Relaxed surfaces of TiW29B32Al4Ge2Ba (P2/m)

Miller indices refer to the conventional cell with roughly a = 4.4 Å, b = 40.0 Å, c = 4.4 Å, beta = 90.0°. A slab's termination, or an adsorbate's site, needn't be the most stable one. Unless it was free, the lattice is the bulk crystal's, which may come from another functional.

A (010) slab with Ba beyond the crystal's formula (4 Al, 32 B, 2 Ba, 2 Ge, 1 Ti and 29 W atoms), relaxed in r2SCAN:
70
Lattice="4.4119 0 0 0.001 4.4121 0 0 0 55.7265" pbc="T T F"
Ba 0 0 8.273
Ge 2.206 2.206 9.468
Al 2.206 0 10.948
Al 0.001 2.206 10.948
W 0 0 12.616
W 2.206 2.206 12.652
B 2.206 0 13.318
B 0.001 2.206 13.317
B 1.106 1.106 14.345
B 3.307 3.307 14.345
W 3.316 1.097 15.07
W 1.097 3.315 15.07
W 1.107 1.105 16.837
W 3.306 3.307 16.837
B 3.312 1.101 17.546
B 1.101 3.311 17.546
B 2.206 0 18.595
B 0.001 2.206 18.595
W 0 0 19.289
W 2.206 2.206 19.288
W 2.206 0 21.079
W 0.001 2.206 21.08
B 0 0 21.777
B 2.206 2.206 21.777
B 3.309 1.102 22.824
B 1.104 3.31 22.824
W 1.103 1.104 23.516
W 3.31 3.308 23.516
W 3.319 1.112 25.307
W 1.094 3.3 25.307
B 1.099 1.107 26.024
B 3.314 3.305 26.024
B 0 0 26.98
B 2.206 2.206 26.98
W 2.206 0 27.863
Ti 0.001 2.206 27.863
B 0 0 28.746
B 2.206 2.206 28.746
B 1.099 1.107 29.702
B 3.314 3.305 29.702
W 3.319 1.112 30.419
W 1.094 3.3 30.419
W 1.103 1.104 32.211
W 3.31 3.308 32.211
B 3.309 1.102 32.902
B 1.104 3.31 32.902
B 0 0 33.949
B 2.206 2.206 33.949
W 2.206 0 34.648
W 0.001 2.206 34.647
W 0 0 36.438
W 2.206 2.206 36.439
B 2.206 0 37.131
B 0.001 2.206 37.132
B 3.312 1.101 38.181
B 1.101 3.311 38.181
W 1.107 1.105 38.889
W 3.306 3.307 38.889
W 3.316 1.097 40.656
W 1.097 3.315 40.656
B 1.106 1.106 41.381
B 3.307 3.307 41.381
B 2.206 0 42.409
B 0.001 2.206 42.409
W 0 0 43.111
W 2.206 2.206 43.074
Al 2.206 0 44.778
Al 0.001 2.206 44.778
Ge 2.206 2.206 46.258
Ba 0 0 47.453

A (010) slab (8 Al, 64 B, 2 Ba, 4 Ge, 2 Ti and 58 W atoms), relaxed in r2SCAN:
138
Lattice="6.2388 0 0 -0.0002 6.2402 0 0 0 55.7265" pbc="T T F"
Ba 0 0 8.407
Ge 3.119 0 9.556
Ge 0 3.12 9.562
Al 1.618 1.617 10.941
Al 4.621 1.617 10.94
Al 1.618 4.623 10.94
Al 4.621 4.624 10.941
W 0 0 12.621
W 3.119 0 12.648
W 0 3.12 12.639
W 3.119 3.12 12.677
B 1.556 1.556 13.311
B 4.682 1.556 13.311
B 1.556 4.684 13.311
B 4.682 4.685 13.311
B 0 1.561 14.334
B 0 4.679 14.334
B 3.119 1.551 14.357
B 3.119 4.689 14.357
W 1.551 0 15.074
W 4.687 0 15.074
W 1.552 3.12 15.079
W 4.686 3.12 15.079
W 0.001 1.56 16.841
W 3.119 1.559 16.84
W 3.12 4.681 16.84
W 6.238 4.68 16.841
B 1.56 0 17.549
B 4.679 0 17.549
B 1.561 3.121 17.55
B 4.677 3.12 17.55
B 1.56 1.56 18.598
B 4.679 1.56 18.597
B 1.56 4.68 18.597
B 4.679 4.68 18.598
W 0 0 19.29
W 3.119 0 19.291
W 0 3.12 19.29
W 3.119 3.12 19.29
W 1.56 1.56 21.083
W 4.679 1.56 21.083
W 1.559 4.68 21.083
W 4.679 4.68 21.083
B 0 0 21.778
B 3.119 0 21.778
B 0 3.12 21.778
B 3.119 3.12 21.778
B 1.559 0.001 22.826
B 4.679 -0.001 22.826
B 1.56 3.12 22.826
B 4.679 3.121 22.826
W 3.12 1.56 23.517
W 6.238 1.56 23.517
W 0.001 4.68 23.517
W 3.118 4.68 23.517
W 4.679 0.013 25.308
W 1.56 3.133 25.307
W 4.679 3.107 25.307
W 1.559 6.227 25.308
B 3.125 1.56 26.023
B 6.233 1.56 26.023
B 0.005 4.68 26.023
B 3.114 4.68 26.023
B 0 0 26.98
B 3.119 0 26.98
B 0 3.12 26.98
B 3.119 3.12 26.98
W 1.56 1.56 27.863
Ti 4.679 1.56 27.863
Ti 1.56 4.68 27.863
W 4.679 4.68 27.863
B 0 0 28.746
B 3.119 0 28.746
B 0 3.12 28.746
B 3.119 3.12 28.746
B 3.125 1.56 29.703
B 6.233 1.56 29.703
B 0.005 4.68 29.703
B 3.114 4.68 29.703
W 4.679 0.013 30.419
W 1.56 3.133 30.419
W 4.679 3.107 30.419
W 1.559 6.227 30.419
W 3.121 1.56 32.209
W 6.238 1.56 32.209
W 0.001 4.68 32.209
W 3.118 4.68 32.209
B 1.559 0.001 32.9
B 4.679 -0.001 32.9
B 1.56 3.119 32.9
B 4.679 3.121 32.9
B 0 0 33.949
B 3.119 0 33.949
B 0 3.12 33.949
B 3.119 3.12 33.949
W 1.56 1.56 34.644
W 4.679 1.56 34.644
W 1.56 4.68 34.644
W 4.679 4.68 34.644
W 0 0 36.436
W 3.119 0 36.437
W 0 3.12 36.436
W 3.119 3.12 36.437
B 1.559 1.56 37.128
B 4.679 1.56 37.129
B 1.559 4.68 37.129
B 4.679 4.68 37.128
B 1.558 0 38.177
B 4.681 0 38.177
B 1.56 3.121 38.178
B 4.679 3.12 38.178
W 0.001 1.561 38.887
W 3.118 1.56 38.885
W 3.12 4.68 38.885
W 6.238 4.679 38.887
W 1.567 0 40.647
W 4.672 0 40.647
W 1.568 3.12 40.653
W 4.671 3.12 40.653
B 0 1.569 41.37
B 3.119 1.559 41.393
B 0 4.671 41.37
B 3.119 4.681 41.393
B 1.563 1.564 42.415
B 4.676 1.564 42.415
B 1.563 4.676 42.415
B 4.676 4.676 42.415
W 0 0 43.049
W 3.119 0 43.087
W 0 3.12 43.078
W 3.119 3.12 43.105
Al 1.502 1.504 44.786
Al 4.737 1.503 44.786
Al 1.501 4.737 44.786
Al 4.737 4.737 44.786
Ge 3.119 0 46.164
Ge 0 3.12 46.17
Ba 3.119 3.12 47.319
